Relaxed point defects in BeGeSb2 (I-42d)

Each is one defect in a periodic cell, named by the atoms that it adds and removes. Nearby atoms may have rearranged, and its site needn't be the most stable one. Unless it was free, the lattice is the bulk crystal's, which may come from another functional.

One interstitial Br atom (Be12BrGe12Sb24, charge -1, atomic moments summing to 0.9 μB), relaxed in r2SCAN+rVV10:
49
Lattice="2.9228 -8.7683 -5.872 2.9228 8.7683 -5.872 8.7683 -2.9228 5.872" pbc="T T T"
Be 5.833 -0.002 -11.704
Be 5.824 -2.977 -8.838
Ge 8.753 -0.007 -8.769
Be 5.841 2.923 -8.781
Sb 4.312 1.63 -7.392
Sb 4.41 -4.209 -7.31
Sb 7.205 -1.636 -7.345
Ge 5.672 -0.032 -5.956
Be 2.931 -2.965 -5.874
Ge 11.685 -0.016 -5.862
Ge 5.845 -5.852 -5.819
Be 8.613 -2.839 -5.837
Ge 5.868 5.758 -5.742
Be 3.191 2.505 -5.48
Sb 7.325 1.445 -4.568
Sb 4.179 -7.324 -4.357
Sb 7.526 -4.408 -4.363
Sb 13.331 -4.399 -4.395
Sb 4.192 -1.544 -4.355
Sb 10.011 -1.456 -4.425
Sb 4.268 4.278 -4.273
Be 8.633 0.022 -3.146
Ge 11.632 -2.956 -2.966
Be 8.773 -5.876 -2.901
Ge 5.903 -2.925 -2.909
Ge 5.92 2.906 -2.826
Be 3.067 -0.239 -2.685
Sb 9.526 2.127 -2.254
Sb 4.388 -4.55 -1.456
Sb 7.358 -1.204 -1.485
Sb 10.238 -10.428 -1.44
Sb 7.299 -7.126 -1.433
Sb 10.221 -4.596 -1.434
Sb 4.43 1.267 -1.373
Sb 7.169 4.811 -1.45
Sb 1.504 -1.344 -1.283
Br 10.181 0.546 -0.188
Be 5.833 -5.835 -0.013
Ge 8.844 -2.855 -0.013
Be 5.897 -0.006 0.033
Ge 8.56 3.176 0.024
Sb 7.129 -4.302 1.407
Sb 10.435 -7.335 1.462
Sb 4.587 -1.435 1.5
Sb 7.129 1.465 1.513
Sb 10.499 -1.782 1.795
Ge 8.896 -5.703 2.848
Be 5.852 -2.893 2.943
Ge 8.825 -0.04 2.966

One interstitial Br atom (Be12BrGe12Sb24, charge +1), loosely relaxed in r2SCAN+rVV10:
49
Lattice="2.9228 -8.7683 -5.872 2.9228 8.7683 -5.872 8.7683 -2.9228 5.872" pbc="T T T"
Be 5.842 -2.93 -8.763
Ge 8.904 -0.069 -8.564
Be 5.473 3.316 -8.535
Sb 4.399 -4.246 -7.262
Sb 7.256 -1.631 -7.261
Sb 4.284 1.714 -7.196
Ge 6.105 -5.82 -5.966
Be 2.971 -2.873 -5.865
Be 8.781 -2.871 -5.843
Ge 5.865 0.104 -5.849
Sb 5.054 -8.03 -4.921
Br 2.982 -6.543 -4.443
Sb 13.364 -4.366 -4.366
Sb 4.247 -1.408 -4.42
Sb 10.092 -1.41 -4.396
Sb 7.563 1.515 -4.431
Sb 4.214 4.416 -4.378
Sb 7.55 -4.332 -4.346
Be 2.957 0.031 -2.964
Ge 5.942 2.989 -3.015
Ge 11.433 3.016 -2.955
Be 8.835 -5.817 -2.933
Ge 5.85 -2.884 -2.946
Ge 11.74 -2.845 -2.927
Be 8.783 0.026 -2.943
Sb 1.446 -1.36 -1.621
Sb 4.547 1.309 -1.602
Sb 10.201 -10.388 -1.502
Sb 4.374 -4.504 -1.475
Sb 10.298 -4.523 -1.472
Sb 7.35 -1.287 -1.48
Sb 7.299 4.619 -1.456
Sb 7.382 -7.05 -1.441
Sb 10.155 1.325 -1.413
Be 11.645 5.677 -0.175
Be 5.842 -5.807 -0.067
Ge 8.791 -8.706 0.001
Ge 2.896 -2.896 -0.008
Ge 8.812 -2.9 -0.001
Be 5.916 0.025 -0.04
Ge 8.751 2.999 0.035
Be 11.608 0.074 0.08
Sb 7.026 -4.266 1.389
Sb 4.592 -1.43 1.441
Sb 10.2 -7.002 1.477
Sb 10.385 -1.421 1.517
Sb 7.147 1.485 1.478
Be 5.826 -2.893 2.934
Ge 8.759 0.026 2.962

One interstitial Br atom (Be12BrGe12Sb24, atomic moments summing to 0.5 μB), loosely relaxed in r2SCAN+rVV10:
49
Lattice="2.9228 -8.7683 -5.872 2.9228 8.7683 -5.872 8.7683 -2.9228 5.872" pbc="T T T"
Be 5.795 -2.924 -8.796
Ge 8.743 -0.004 -8.776
Be 5.825 2.894 -8.77
Sb 4.379 -4.215 -7.301
Sb 7.288 -1.691 -7.336
Sb 4.458 1.52 -7.301
Ge 5.767 -0.156 -5.905
Be 8.752 2.92 -5.889
Ge 5.824 -5.855 -5.828
Be 8.669 -2.906 -5.822
Be 14.598 -2.919 -5.843
Ge 11.662 -0.019 -5.846
Ge 5.839 5.775 -5.774
Be 3.215 2.53 -5.514
Sb 7.293 1.472 -4.55
Sb 4.178 -7.312 -4.361
Sb 7.48 -4.428 -4.36
Sb 4.179 -1.574 -4.362
Sb 9.991 -1.454 -4.403
Sb 13.301 -4.328 -4.339
Sb 4.161 4.359 -4.324
Be 8.564 0.031 -3.133
Be 8.787 -5.902 -2.917
Ge 5.84 -2.977 -2.898
Ge 11.622 -2.898 -2.9
Ge 5.819 2.94 -2.882
Be 8.756 5.868 -2.92
Be 3.026 -0.187 -2.752
Sb 9.483 2.259 -2.193
Sb 7.269 -1.246 -1.517
Sb 10.221 -10.41 -1.436
Sb 7.297 -7.141 -1.439
Sb 4.354 -4.59 -1.437
Sb 10.196 -4.571 -1.436
Sb 4.389 1.287 -1.397
Sb 7.216 4.69 -1.424
Sb 1.496 -1.315 -1.322
Br 10.356 0.065 -0.939
Be 11.647 -5.904 0.008
Ge 8.78 -2.848 -0.021
Be 5.847 -0.025 0.014
Ge 8.647 3.089 0.119
Sb 7.096 -4.289 1.395
Sb 10.404 -7.363 1.494
Sb 4.551 -1.445 1.509
Sb 7.159 1.389 1.5
Sb 10.454 -1.707 1.733
Ge 8.871 -5.679 2.832
Ge 8.827 -0.046 2.974
